Relaxed structures: P6/mmm VB2(10-12) on I4/mmm Ca4As2O(001)

5 cells of VB2(10-12) on 4 of Ca4As2O(001), with [4-2-2-3] along [1-10]; the film is strained by −4.0% and −4.2% in the plane and +1.8% along its normal. The learned potential PET-MAD placed the film on the substrate, for up to three pairs of terminations. DFT then relaxed up to 6 Å on each side of the interface, with the rest of the substrate held and the rest of the film rigid, and the same atoms of each slab alone.

The interface (24 As, 80 B, 48 Ca, 12 O and 40 V atoms), relaxed in r2SCAN+rVV10:
204
Lattice="4.5304 4.5304 0 -9.0607 9.0607 0 0 0 46.08" pbc="T T F"
Ca 0.002 0.004 6.841
Ca -4.529 4.535 6.841
Ca 0.002 4.535 6.841
Ca -4.529 9.065 6.841
As 2.263 2.263 7.247
As -2.268 6.793 7.247
As 2.263 6.793 7.247
As -2.268 11.324 7.247
O -0.001 4.529 9.312
O 4.53 4.529 9.312
O -4.531 9.06 9.312
O -0.001 9.06 9.312
Ca -0.003 2.265 9.362
Ca -2.268 4.53 9.359
Ca 2.263 4.53 9.359
Ca -4.533 6.796 9.362
Ca -0.003 6.795 9.362
Ca -6.798 9.061 9.359
Ca -2.268 9.061 9.359
Ca -4.533 11.326 9.362
As -2.265 2.265 11.46
As 2.265 2.265 11.46
As -6.796 6.796 11.46
As -2.265 6.796 11.46
Ca 0 0 11.989
Ca -4.53 4.53 11.989
Ca 0 4.53 11.989
Ca -4.53 9.061 11.989
Ca -2.265 2.265 14.404
Ca 2.265 2.265 14.404
Ca -6.795 6.795 14.404
Ca -2.265 6.796 14.404
As 0 0 14.934
As -4.53 4.53 14.934
As 0 4.53 14.934
As -4.53 9.061 14.934
O -2.265 2.265 17.036
Ca 0 2.265 17.036
O 2.265 2.265 17.036
Ca -2.265 4.53 17.036
Ca 2.265 4.53 17.036
O -6.795 6.795 17.036
Ca -4.53 6.796 17.036
O -2.265 6.796 17.036
Ca 0 6.795 17.036
Ca -6.795 9.061 17.036
Ca -2.265 9.061 17.036
Ca -4.53 11.326 17.036
As 0 0 19.139
As -4.53 4.53 19.139
As 0 4.53 19.139
As -4.53 9.061 19.139
Ca -2.265 2.265 19.668
Ca 2.265 2.265 19.668
Ca -6.795 6.795 19.668
Ca -2.265 6.796 19.668
Ca 0 0 22.083
Ca -4.53 4.53 22.083
Ca 0 4.53 22.083
Ca -4.53 9.061 22.083
As -2.265 2.265 22.613
As 2.265 2.265 22.613
As -6.795 6.795 22.613
As -2.265 6.796 22.613
O 0.011 0.041 24.543
Ca 2.297 4.511 24.531
O -4.557 8.985 24.505
Ca -6.788 9.067 24.524
Ca 0.032 2.345 24.578
O 0.044 4.59 24.567
Ca -4.541 11.284 24.646
Ca -4.545 6.752 24.666
Ca 0.001 6.807 24.796
Ca -2.338 9.027 24.837
O -0.037 9.049 24.839
Ca -2.231 4.523 24.928
As -6.706 11.297 26.501
Ca 0.171 0.276 26.931
As -2.314 6.633 26.996
As -2.74 11.218 26.992
As -1.899 2.5 27.133
Ca 0.784 4.346 27.486
Ca -5.204 8.915 27.534
Ca -0.29 9.29 27.574
V -1.709 4.49 29.323
V -0.824 1.802 29.385
V -2.533 7.263 29.362
V -3.327 10.02 29.446
V -4.317 12.531 29.441
B 1.38 2.493 29.687
B 0.453 5.207 29.816
B -5.803 6.149 29.772
B -0.405 7.923 29.797
B -6.777 8.836 29.782
B -7.968 9.949 29.827
B 0.198 3.6 29.99
B -0.694 6.331 30.01
B -1.547 9.069 30.002
B -6.973 7.256 30.108
V 2.185 4.256 30.703
V -4.137 5.183 30.744
V -5.021 7.931 30.731
V -5.976 10.599 30.708
V 1.27 6.977 30.751
B -0.252 0.426 30.956
B -1.177 3.144 30.99
B -2.076 5.877 30.983
B -2.945 8.606 31.027
B -3.868 11.304 31.058
B -1.4 1.549 31.484
B -2.308 4.282 31.463
B -3.203 7.01 31.482
B -4.105 9.722 31.503
B -5.027 12.438 31.49
V 0.626 2.237 31.944
V -0.28 4.953 31.948
V -1.17 7.68 31.954
V -7.519 8.594 31.962
V -2.062 10.395 31.977
B 2.683 2.924 32.388
B -3.643 3.833 32.4
B 1.783 5.637 32.396
B -4.546 6.56 32.405
B -5.462 9.275 32.4
B 1.543 4.051 32.829
B -4.783 4.965 32.84
B 0.644 6.772 32.837
B -5.692 7.687 32.842
B -6.612 10.4 32.826
V -1.838 2.925 33.276
V 3.596 4.738 33.271
V -2.74 5.649 33.276
V -3.647 8.367 33.289
V -4.559 11.085 33.278
B 0.199 3.603 33.705
B -0.704 6.324 33.711
B -7.045 7.235 33.713
B -1.605 9.044 33.716
B -7.955 9.952 33.709
B -0.025 2.021 34.154
B -0.929 4.739 34.155
B -1.833 7.459 34.158
B -8.178 8.368 34.157
B -2.738 10.18 34.16
V 2.023 2.704 34.611
V 1.117 5.423 34.611
V -5.226 6.329 34.611
V 0.21 8.141 34.611
V -6.132 9.047 34.611
B -1.368 1.575 35.041
B -2.274 4.293 35.041
B -3.18 7.011 35.041
B -4.086 9.729 35.041
B -4.992 12.448 35.041
B -2.499 2.708 35.484
B 2.937 4.52 35.484
B -3.405 5.426 35.484
B -4.311 8.144 35.484
B -5.217 10.862 35.484
V 0.435 0.665 35.915
V -0.472 3.383 35.915
V -1.378 6.102 35.915
V -2.284 8.82 35.915
V -3.19 11.538 35.915
B 1.582 4.068 36.353
B -4.761 4.974 36.353
B 0.676 6.786 36.353
B -5.667 7.692 36.353
B -6.573 10.411 36.353
B 1.333 2.475 36.788
B 0.427 5.193 36.788
B -5.915 6.099 36.788
B -0.479 7.912 36.788
B -6.822 8.818 36.788
V -2.935 4.072 37.198
V 2.501 5.884 37.198
V -3.841 6.79 37.198
V -4.747 9.508 37.198
V -5.654 12.226 37.198
B -0.001 2.03 37.775
B -0.907 4.749 37.775
B -1.813 7.467 37.775
B -8.155 8.373 37.775
B -2.719 10.185 37.775
B -0.203 0.453 38.294
B -1.109 3.171 38.294
B -2.015 5.89 38.294
B -2.921 8.608 38.294
B -3.827 11.326 38.294
V 0.995 3.872 38.442
V 0.089 6.59 38.442
V -6.253 7.497 38.442
V -0.817 9.309 38.442
V -7.159 10.215 38.442
B -2.492 2.709 39.103
B 2.945 4.521 39.103
B -3.398 5.428 39.103
B -4.304 8.146 39.103
B -5.21 10.864 39.103
B 2.62 2.903 39.32
B -3.722 3.809 39.32
B 1.714 5.621 39.32
B -4.629 6.527 39.32
B -5.535 9.245 39.32

The strained slab of P6/mmm VB2(10-12) alone (80 B and 40 V atoms), relaxed in r2SCAN+rVV10:
120
Lattice="4.5304 4.5304 0 -9.0607 9.0607 0 0 0 23.04" pbc="T T F"
V -0.758 1.776 6.575
V -1.664 4.495 6.575
V -2.571 7.213 6.575
V -3.477 9.931 6.575
V -4.383 12.649 6.575
B 1.415 2.501 6.843
B 0.509 5.219 6.843
B -5.834 6.125 6.843
B -0.397 7.937 6.843
B -6.74 8.843 6.843
B 0.239 3.619 6.987
B -0.667 6.337 6.987
B -7.01 7.243 6.988
B -1.573 9.055 6.987
B -7.916 9.961 6.987
V 2.205 4.274 7.812
V -4.137 5.18 7.812
V 1.299 6.992 7.812
V -5.043 7.898 7.812
V -5.949 10.616 7.812
B -0.224 0.444 8.117
B -1.13 3.162 8.117
B -2.036 5.88 8.117
B -2.942 8.598 8.117
B -3.848 11.317 8.117
B -1.386 1.567 8.621
B -2.292 4.285 8.621
B -3.198 7.003 8.621
B -4.104 9.721 8.621
B -5.01 12.44 8.621
V 0.643 2.243 9.091
V -0.263 4.961 9.091
V -1.169 7.679 9.091
V -7.512 8.585 9.091
V -2.075 10.397 9.091
B 2.692 2.926 9.502
B -3.65 3.832 9.502
B 1.786 5.644 9.502
B -4.556 6.55 9.502
B -5.462 9.269 9.502
B 1.552 4.056 9.941
B -4.791 4.962 9.941
B 0.646 6.774 9.941
B -5.697 7.681 9.941
B -6.603 10.399 9.941
V -1.834 2.928 10.386
V 3.603 4.74 10.386
V -2.74 5.646 10.386
V -3.646 8.364 10.386
V -4.552 11.082 10.386
B 0.209 3.608 10.825
B -0.697 6.326 10.825
B -7.04 7.232 10.825
B -1.603 9.045 10.825
B -7.946 9.951 10.825
B -0.017 2.023 11.27
B -0.923 4.741 11.27
B -1.829 7.459 11.27
B -8.171 8.365 11.27
B -2.735 10.178 11.27
V 2.028 2.705 11.723
V 1.122 5.423 11.723
V -5.221 6.329 11.723
V 0.216 8.141 11.723
V -6.127 9.047 11.723
B -1.363 1.575 12.154
B -2.269 4.293 12.154
B -3.175 7.011 12.154
B -4.081 9.729 12.154
B -4.987 12.448 12.154
B -2.494 2.708 12.597
B 2.943 4.52 12.597
B -3.4 5.426 12.597
B -4.306 8.144 12.597
B -5.212 10.863 12.597
V 0.44 0.665 13.028
V -0.466 3.384 13.028
V -1.372 6.102 13.028
V -2.278 8.82 13.028
V -3.184 11.538 13.028
B 1.587 4.068 13.466
B -4.755 4.974 13.466
B 0.681 6.787 13.466
B -5.662 7.693 13.466
B -6.567 10.411 13.466
B 1.338 2.475 13.901
B 0.432 5.194 13.901
B -5.91 6.1 13.901
B -0.474 7.912 13.901
B -6.816 8.818 13.901
V -2.93 4.072 14.311
V 2.506 5.884 14.311
V -3.836 6.79 14.311
V -4.742 9.508 14.311
V -5.648 12.226 14.311
B 0.005 2.031 14.888
B -0.901 4.749 14.888
B -1.808 7.467 14.888
B -8.15 8.373 14.888
B -2.714 10.185 14.888
B -0.197 0.453 15.407
B -1.103 3.172 15.407
B -2.01 5.89 15.407
B -2.915 8.608 15.407
B -3.822 11.326 15.407
V 1.001 3.873 15.555
V 0.095 6.591 15.555
V -6.248 7.497 15.555
V -0.811 9.309 15.555
V -7.154 10.215 15.555
B -2.487 2.71 16.216
B 2.95 4.522 16.216
B -3.393 5.428 16.216
B -4.299 8.146 16.216
B -5.205 10.864 16.216
B 2.626 2.903 16.433
B -3.717 3.809 16.433
B 1.719 5.621 16.433
B -4.623 6.527 16.433
B -5.529 9.245 16.433

The interface (24 As, 80 B, 48 Ca, 12 O and 40 V atoms), relaxed in r2SCAN+rVV10:
204
Lattice="4.5304 4.5304 0 -9.0607 9.0607 0 0 0 46.08" pbc="T T F"
Ca 0.002 0.004 6.893
Ca -4.529 4.535 6.893
Ca 0.002 4.535 6.893
Ca -4.529 9.065 6.893
As 2.263 2.263 7.299
As -2.268 6.793 7.299
As 2.263 6.793 7.299
As -2.268 11.324 7.299
Ca -0.003 2.265 9.414
Ca -2.268 4.53 9.411
O -0.001 4.529 9.364
Ca 2.263 4.53 9.411
O 4.53 4.529 9.364
Ca -4.533 6.796 9.414
Ca -0.003 6.795 9.414
Ca -6.798 9.061 9.411
O -4.531 9.06 9.364
Ca -2.268 9.061 9.411
O -0.001 9.06 9.364
Ca -4.533 11.326 9.414
As -2.265 2.265 11.511
As 2.265 2.265 11.511
As -6.796 6.796 11.511
As -2.265 6.796 11.511
Ca 0 0 12.041
Ca -4.53 4.53 12.041
Ca 0 4.53 12.041
Ca -4.53 9.061 12.041
Ca -2.265 2.265 14.456
Ca 2.265 2.265 14.456
Ca -6.795 6.795 14.456
Ca -2.265 6.796 14.456
As 0 0 14.986
As -4.53 4.53 14.986
As 0 4.53 14.986
As -4.53 9.061 14.986
O -2.265 2.265 17.088
Ca 0 2.265 17.088
O 2.265 2.265 17.088
Ca -2.265 4.53 17.088
Ca 2.265 4.53 17.088
O -6.795 6.795 17.088
Ca -4.53 6.796 17.088
O -2.265 6.796 17.088
Ca 0 6.795 17.088
Ca -6.795 9.061 17.088
Ca -2.265 9.061 17.088
Ca -4.53 11.326 17.088
As 0 0 19.19
As -4.53 4.53 19.19
As 0 4.53 19.19
As -4.53 9.061 19.19
Ca -2.265 2.265 19.72
Ca 2.265 2.265 19.72
Ca -6.795 6.795 19.72
Ca -2.265 6.796 19.72
Ca 0 0 22.135
Ca -4.53 4.53 22.135
Ca 0 4.53 22.135
Ca -4.53 9.061 22.135
As -2.265 2.265 22.665
As 2.265 2.265 22.665
As -6.795 6.795 22.665
As -2.265 6.796 22.665
O -0.015 0.041 24.499
O 0.011 4.503 24.555
Ca -2.251 4.565 24.63
Ca -4.553 6.784 24.634
Ca -2.291 9.05 24.612
Ca -0.06 6.742 24.683
O 0.016 8.998 24.699
Ca -6.821 9.06 24.711
O -4.548 9.063 24.672
Ca -4.538 11.368 24.755
Ca 0.056 2.26 24.918
Ca 2.288 4.534 24.905
As -2.234 11.253 26.601
As -2.323 6.758 26.664
As -6.716 11.391 26.983
Ca -4.418 8.89 27.215
Ca -0.287 9.208 27.173
As -1.575 1.742 27.806
Ca -0.748 4.776 28.087
Ca -8.245 8.697 28.057
B 2.519 2.969 29.069
B 1.51 5.683 29.143
B -3.859 3.885 29.424
B -4.758 6.599 29.407
B -5.706 9.306 29.438
B 1.315 4.086 29.629
B 0.352 6.818 29.586
B -5.978 7.704 29.584
B -0.517 9.525 29.693
B -6.859 10.43 29.665
V -2.177 2.916 30.249
V 3.245 4.759 30.239
V -3.104 5.672 30.293
V -4.021 8.351 30.325
V -4.916 11.062 30.296
B -0.077 3.616 30.441
B -1.923 9.059 30.446
B 0.813 0.916 30.46
B -1.003 6.353 30.456
B -2.816 11.777 30.454
B -1.203 4.76 30.922
B -3.932 12.92 30.929
B -0.31 2.046 30.958
B -2.121 7.486 30.959
B -3.032 10.195 30.951
V 1.727 2.729 31.411
V 0.826 5.434 31.473
V -5.536 6.345 31.498
V -0.084 8.156 31.505
V -6.439 9.071 31.544
B -2.547 4.315 31.904
B 2.876 6.126 31.9
B -3.456 7.035 31.945
B -4.367 9.758 31.937
B -5.277 12.476 31.89
B 2.634 4.535 32.353
B -3.708 5.436 32.365
B 1.725 7.252 32.355
B -4.62 8.16 32.378
B -5.524 10.889 32.366
V 0.141 0.691 32.814
V -0.759 3.403 32.811
V -1.66 6.12 32.818
V -2.57 8.838 32.835
V -3.479 11.566 32.82
B 1.279 4.082 33.218
B 0.376 6.799 33.237
B -0.531 9.521 33.242
B -6.877 10.435 33.234
B -5.972 7.709 33.251
B 1.049 2.502 33.678
B 0.148 5.213 33.679
B -0.757 7.933 33.69
B -7.104 8.848 33.695
B -1.666 10.653 33.69
V 3.095 3.186 34.111
V -3.242 4.084 34.113
V 2.193 5.897 34.104
V -4.154 6.805 34.121
V -5.064 9.527 34.12
B -0.294 2.051 34.578
B -1.2 4.769 34.578
B -2.106 7.487 34.578
B -3.012 10.206 34.578
B -3.918 12.924 34.578
B -1.42 3.186 35.021
B 4.017 4.998 35.021
B -2.326 5.904 35.021
B -3.232 8.622 35.021
B -4.138 11.34 35.021
V 0.613 3.863 35.456
V -0.293 6.581 35.456
V -6.636 7.487 35.456
V -1.199 9.299 35.456
V -7.542 10.205 35.456
B 2.668 4.549 35.889
B -3.674 5.455 35.889
B 1.762 7.267 35.889
B -4.58 8.173 35.889
B -5.487 10.892 35.889
B 2.435 2.961 36.323
B 1.529 5.679 36.323
B -4.814 6.585 36.323
B 0.623 8.398 36.323
B -5.72 9.303 36.323
V -0.96 1.828 36.74
V -1.866 4.546 36.74
V -2.772 7.265 36.74
V -3.678 9.983 36.74
V -4.584 12.701 36.74
B 1.084 2.511 37.224
B 0.178 5.229 37.224
B -0.728 7.947 37.224
B -7.071 8.853 37.224
B -1.634 10.665 37.224
B 0.834 0.918 37.697
B -0.072 3.636 37.697
B -0.978 6.354 37.697
B -1.884 9.072 37.697
B -2.79 11.79 37.697
V 2.029 4.335 37.997
V -4.314 5.241 37.997
V 1.123 7.053 37.997
V -5.22 7.959 37.997
V -6.126 10.677 37.997
B -1.438 3.18 38.792
B 3.998 4.992 38.792
B -2.344 5.898 38.792
B -3.251 8.616 38.792
B -4.156 11.334 38.792
B -2.614 4.298 38.995
B 2.823 6.11 38.995
B -3.519 7.016 38.995
B -4.426 9.734 38.995
B -5.332 12.452 38.995
V 0.447 2.299 39.251
V -0.459 5.017 39.251
V -1.365 7.735 39.251
V -7.708 8.641 39.251
V -2.271 10.453 39.251

The strained slab of P6/mmm VB2(10-12) alone (80 B and 40 V atoms), relaxed in r2SCAN+rVV10:
120
Lattice="4.5304 4.5304 0 -9.0607 9.0607 0 0 0 23.04" pbc="T T F"
B 2.47 2.958 6.574
B 1.564 5.676 6.574
B -4.779 6.582 6.574
B 0.658 8.394 6.574
B -5.685 9.3 6.574
B 1.272 4.069 6.791
B 0.366 6.787 6.791
B -5.976 7.693 6.791
B -0.54 9.505 6.791
B -6.882 10.411 6.791
V -2.207 2.909 7.45
V 3.229 4.721 7.45
V -3.113 5.628 7.45
V -4.019 8.346 7.45
V -4.925 11.064 7.45
B 0.802 0.892 7.626
B -0.104 3.61 7.626
B -1.01 6.328 7.626
B -1.916 9.046 7.626
B -2.822 11.765 7.626
B -0.313 2.03 8.12
B -1.219 4.748 8.12
B -2.125 7.466 8.12
B -3.031 10.185 8.12
B -3.937 12.903 8.12
V 1.7 2.702 8.688
V 0.794 5.42 8.688
V -5.548 6.326 8.688
V -0.112 8.138 8.688
V -6.455 9.044 8.688
B -2.562 4.301 9.092
B 2.874 6.114 9.092
B -3.468 7.02 9.092
B -4.374 9.738 9.092
B -5.28 12.456 9.092
B 2.62 4.519 9.538
B -3.722 5.425 9.538
B 1.714 7.237 9.538
B -4.628 8.143 9.538
B -5.534 10.862 9.538
V 0.139 0.671 9.999
V -0.767 3.39 9.999
V -1.674 6.108 9.999
V -2.58 8.826 9.999
V -3.486 11.544 9.999
B 1.272 4.069 10.421
B 0.366 6.788 10.421
B -5.976 7.694 10.421
B -0.54 9.506 10.421
B -6.883 10.412 10.421
B 1.043 2.483 10.868
B 0.137 5.202 10.868
B -0.769 7.92 10.868
B -7.112 8.826 10.868
B -1.675 10.638 10.868
V 3.09 3.166 11.298
V -3.253 4.072 11.298
V 2.184 5.884 11.298
V -4.159 6.79 11.298
V -5.065 9.509 11.298
B -0.303 2.035 11.758
B -1.209 4.753 11.758
B -2.115 7.472 11.758
B -3.021 10.19 11.758
B -3.927 12.908 11.758
B -1.429 3.17 12.201
B 4.008 4.982 12.201
B -2.335 5.888 12.201
B -3.241 8.606 12.201
B -4.147 11.325 12.201
V 0.604 3.847 12.636
V -0.302 6.565 12.636
V -6.645 7.471 12.636
V -1.208 9.284 12.636
V -7.551 10.19 12.636
B 2.659 4.533 13.069
B -3.683 5.439 13.069
B 1.753 7.252 13.069
B -4.59 8.158 13.069
B -5.496 10.876 13.069
B 2.426 2.945 13.504
B 1.52 5.663 13.504
B -4.823 6.57 13.504
B 0.614 8.382 13.504
B -5.729 9.288 13.504
V -0.969 1.813 13.92
V -1.875 4.531 13.92
V -2.781 7.249 13.92
V -3.687 9.967 13.92
V -4.593 12.685 13.92
B 1.075 2.495 14.405
B 0.169 5.213 14.405
B -0.737 7.932 14.405
B -7.08 8.838 14.405
B -1.643 10.65 14.405
B 0.825 0.902 14.877
B -0.081 3.62 14.877
B -0.987 6.338 14.877
B -1.893 9.056 14.877
B -2.799 11.775 14.877
V 2.02 4.319 15.177
V -4.323 5.225 15.177
V 1.114 7.037 15.177
V -5.229 7.943 15.177
V -6.135 10.662 15.177
B -1.447 3.164 15.972
B 3.989 4.976 15.972
B -2.353 5.882 15.972
B -3.26 8.601 15.972
B -4.166 11.319 15.972
B -2.623 4.282 16.175
B 2.814 6.094 16.175
B -3.529 7 16.175
B -4.435 9.718 16.175
B -5.341 12.437 16.175
V 0.438 2.283 16.432
V -0.468 5.001 16.432
V -1.374 7.72 16.432
V -7.717 8.626 16.432
V -2.28 10.438 16.432
